Relaxed structures from a DFT study of cleavage through a sheet of Mg on Cu sites in the (111) plane of Cu (Fm-3m); 4.52 Mg per nm² or 1 per 4 primitive cells of the plane, neutral cell, cut between atomic planes 2.06 Å apart

They can include metastable forms, forms that only their symmetry keeps from distorting, and reference structures, such as a clean host or a free molecule. Many lattices were held, and may come from another functional. Learned potentials proposed many of the starting structures, and made any amorphous part.

A slab (27 Cu and 1 Mg atoms), relaxed in r2SCAN with the first 4 atoms held:
28
Lattice="5.0534 0 0 2.5267 4.3764 0 0 0 24.9" pbc="T T F"
Cu 1.264 0.729 12.439
Cu 3.791 0.729 12.439
Cu 2.527 2.917 12.439
Cu 5.054 2.917 12.439
Cu 1.264 0.729 6.289
Cu 3.791 0.729 6.29
Cu 2.527 2.917 6.29
Cu 5.054 2.917 6.29
Cu 2.527 1.458 8.332
Cu 5.054 1.458 8.332
Cu 3.791 3.647 8.332
Cu 6.317 3.647 8.332
Cu 1.264 2.188 10.383
Cu 3.791 2.188 10.383
Cu 2.527 4.376 10.383
Cu 5.054 4.376 10.383
Cu 2.525 1.457 14.497
Cu 5.057 1.457 14.497
Cu 3.791 3.65 14.497
Cu 6.317 3.647 14.502
Cu 3.791 2.188 16.525
Cu 0.013 0.007 16.559
Cu 2.515 0.007 16.559
Cu 1.264 2.174 16.559
Cu 3.791 0.733 18.559
Cu 2.531 2.915 18.559
Cu 5.051 2.915 18.559
Mg 1.264 0.729 19.243

A periodic cell of the crystal with a sheet of the guest (Cu27Mg), relaxed in r2SCAN with its height free:
{"group": "R-3m", "cell": {"a": 5.053, "c": 43.749}, "sites": [["Cu", "6c", 0, 0, 0.1429], ["Cu", "6c", 0, 0, 0.2859], ["Cu", "6c", 0, 0, 0.4298], ["Cu", "9e", 0, 0.5, 0], ["Cu", "18h", 0.0007, 0.5003, 0.8569], ["Cu", "18h", 0.001, 0.5005, 0.429], ["Cu", "18h", 0.0041, 0.502, 0.2843], ["Mg", "3a", 0, 0, 0]]}
